Relaxed point defects in MgCdS2 (P-4m2)

Each is one defect in a periodic cell, named by the atoms that it adds and removes. Nearby atoms may have rearranged, and its site needn't be the most stable one. Unless it was free, the lattice is the bulk crystal's, which may come from another functional.

Tl in place of one Cd atom (Cd11Mg12S24Tl, charge +1), relaxed in r2SCAN:
48
Lattice="-4.0867 -8.1734 -5.7434 4.0867 -8.1734 5.7434 -8.1734 4.0867 5.7434" pbc="T T T"
Cd -6.189 -6.125 -2.835
S -6.133 -8.176 -1.358
S -2.045 -8.191 -1.365
S -2.045 -4.069 -1.363
S -2.044 -12.266 -1.346
S -6.133 -4.07 -1.35
Mg -8.17 -8.177 0.004
Mg -4.124 -8.167 0.021
Mg -8.179 -4.12 -0.018
Mg -4.12 -4.096 0.025
S -4.082 -10.211 1.342
S -0.018 -10.21 1.349
S -4.083 -2.046 1.342
S -0.019 -2.049 1.348
S -0.021 -14.301 1.356
S -8.165 -6.132 1.356
S -4.079 -6.132 1.357
S -0.009 -6.131 1.358
S -8.151 -2.042 1.362
Cd -10.219 -6.192 2.829
Cd -6.131 -10.215 2.853
Cd -2.061 -10.202 2.871
Cd -6.122 -6.138 2.874
Cd -2.045 -6.132 2.888
Cd -2.054 -2.055 2.882
Tl -10.216 -2.044 2.865
Cd -6.068 -2.044 2.914
S -6.126 -12.249 4.388
S -6.127 -8.183 4.389
S -2.046 -8.179 4.402
S 2.042 -8.166 4.401
S -6.126 -4.096 4.39
S -2.046 -4.089 4.393
S -6.125 0.011 4.388
Mg -0.005 -8.168 5.747
Mg -8.166 -8.137 5.716
Mg -4.09 -8.135 5.725
Mg -4.081 -4.084 5.747
Mg -0.008 -4.081 5.741
Mg -8.165 4.053 5.717
Mg -8.14 -4.076 5.76
Mg -8.139 -0.011 5.761
S -4.082 -6.126 7.103
S 0.003 -6.123 7.09
S -4.09 -2.043 7.095
Cd -6.135 -6.067 8.575
Cd -2.036 -6.12 8.612
Cd -6.127 -2.043 8.607

Tl in place of one Cd atom (Cd11Mg12S24Tl, atomic moments summing to 0.7 μB), relaxed in r2SCAN:
48
Lattice="-4.0867 -8.1734 -5.7434 4.0867 -8.1734 5.7434 -8.1734 4.0867 5.7434" pbc="T T T"
Cd -6.176 -6.149 -2.896
Tl -2.05 -6.138 -2.881
S -2.085 -12.264 -1.381
S -6.114 -4.109 -1.387
S -6.14 -8.165 -1.346
S -2.045 -3.967 -1.253
S -2.058 -8.292 -1.234
Mg -0.039 -12.247 -0.051
Mg -4.127 -8.191 0.044
Mg 0.014 -8.192 0.032
Mg -8.156 -4.11 -0.047
Mg -4.115 -4.059 0.026
Mg 0.018 -4.055 0.031
S -0.14 -14.31 1.234
S -8.044 -2.04 1.232
S -8.181 -6.121 1.349
S -4.106 -6.119 1.349
S -0.005 -6.122 1.33
S -4.123 -10.242 1.374
S -0.004 -10.248 1.351
S -4.085 -2.017 1.368
S 0.006 -2.012 1.368
Cd -2.046 -6.108 2.84
Cd -6.161 -10.23 2.885
Cd -2.057 -10.227 2.856
Cd -10.217 -6.129 2.868
Cd -6.142 -6.121 2.871
Cd 2.028 -6.13 2.858
Cd -6.119 -2.028 2.885
Cd -2.039 -2.03 2.875
S -2.035 -8.159 4.337
S -6.143 -12.275 4.391
S -6.146 -8.171 4.381
S 2.012 -8.175 4.352
S -6.144 -4.079 4.388
S -2.06 -4.08 4.377
S -6.139 0.013 4.396
Mg -4.071 -8.152 5.684
Mg -0.016 -8.174 5.722
Mg 4.049 -8.198 5.694
Mg -4.096 -4.081 5.734
Mg -0.024 -4.09 5.736
Mg -4.095 0.006 5.746
S -4.107 -6.135 7.071
S -0.047 -6.137 7.079
S -4.101 -2.041 7.089
Cd -6.141 -6.132 8.592
Cd -2.076 -6.134 8.6

Tl in place of one Cd atom (Cd23Mg24S48Tl, charge -1), relaxed in r2SCAN:
96
Lattice="8.1734 0 -11.4868 4.0867 12.2601 -5.7434 8.1734 4.0867 11.4868" pbc="T T T"
Cd 10.243 10.226 -14.363
S 10.207 8.166 -12.862
S 10.207 12.26 -12.837
S 14.298 11.973 -12.598
Mg 12.244 8.154 -11.494
Mg 12.231 12.205 -11.435
S 7.857 2.036 -10.398
S 8.143 10.194 -10.166
S 16.335 14.292 -10.163
S 8.176 6.121 -10.146
S 12.228 6.112 -10.148
S 12.224 10.153 -10.104
Tl 10.218 2.015 -8.653
Cd 6.147 6.094 -8.617
Cd 10.207 6.115 -8.601
Cd 10.178 10.175 -8.637
Cd 14.288 10.21 -8.632
S 10.249 12.226 -7.172
S 6.122 4.059 -7.096
S 6.127 8.155 -7.113
S 10.193 8.191 -7.09
S 14.283 8.166 -7.097
S 6.129 12.234 -7.105
S 14.305 12.261 -7.118
S 10.218 4.326 -6.879
Mg 12.232 8.179 -5.753
Mg 8.224 12.243 -5.803
Mg 12.252 12.287 -5.776
Mg 16.346 12.263 -5.768
Mg 20.376 16.31 -5.811
Mg 4.088 4.061 -5.746
Mg 8.153 4.121 -5.704
Mg 12.28 4.141 -5.692
Mg 8.165 8.177 -5.745
S 4.082 2.024 -4.391
S 8.16 2.035 -4.403
S 4.056 6.119 -4.416
S 8.14 6.171 -4.37
S 4.094 10.203 -4.411
S 8.148 10.225 -4.406
S 12.212 10.245 -4.434
S 16.327 10.217 -4.421
S 12.326 14.309 -4.407
S 16.376 14.301 -4.407
S 12.287 6.183 -4.339
Cd 2.049 2.029 -2.856
Cd 6.131 2.041 -2.872
Cd 10.21 2.046 -2.905
Cd 10.207 6.146 -2.887
Cd 6.101 6.157 -2.899
Cd 6.123 10.21 -2.859
Cd 10.188 10.235 -2.884
Cd 14.255 10.249 -2.941
Cd 18.366 10.206 -2.892
Cd 14.341 14.306 -2.882
Cd 14.323 6.141 -2.835
S 14.255 4.029 -1.426
S 2.034 4.09 -1.368
S 6.165 4.114 -1.421
S 10.212 4.091 -1.381
S 10.183 8.193 -1.36
S 14.244 8.241 -1.413
S 14.302 12.26 -1.375
S 6.102 8.139 -1.347
S 10.217 12.263 -1.349
Mg 4.131 4.102 -0.07
Mg 16.285 8.194 -0.068
Mg 8.168 4.08 -0.024
Mg 12.249 4.085 -0.022
Mg 8.139 8.165 -0.005
Mg 12.233 8.164 -0.018
Mg 12.264 12.235 -0.016
Mg 16.34 12.235 -0.02
Mg 16.337 16.338 -0.009
Mg 8.193 12.193 0.052
S 4.399 2.047 1.103
S 8.122 6.115 1.342
S 12.181 6.124 1.335
S 12.26 14.279 1.332
S 8.214 10.157 1.42
S 12.268 10.199 1.355
Cd 14.263 6.115 2.838
Cd 10.196 14.255 2.823
Cd 6.162 2.049 2.855
Cd 6.082 6.12 2.867
Cd 10.157 6.115 2.85
Cd 10.252 10.171 2.905
Cd 14.293 14.286 2.863
S 6.134 4.083 4.396
S 10.207 4.082 4.386
S 10.211 8.127 4.41
S 10.225 12.244 4.381
Mg 8.171 4.08 5.745
Mg 8.154 8.157 5.74
Mg 12.263 12.252 5.733
S 8.176 6.121 7.107
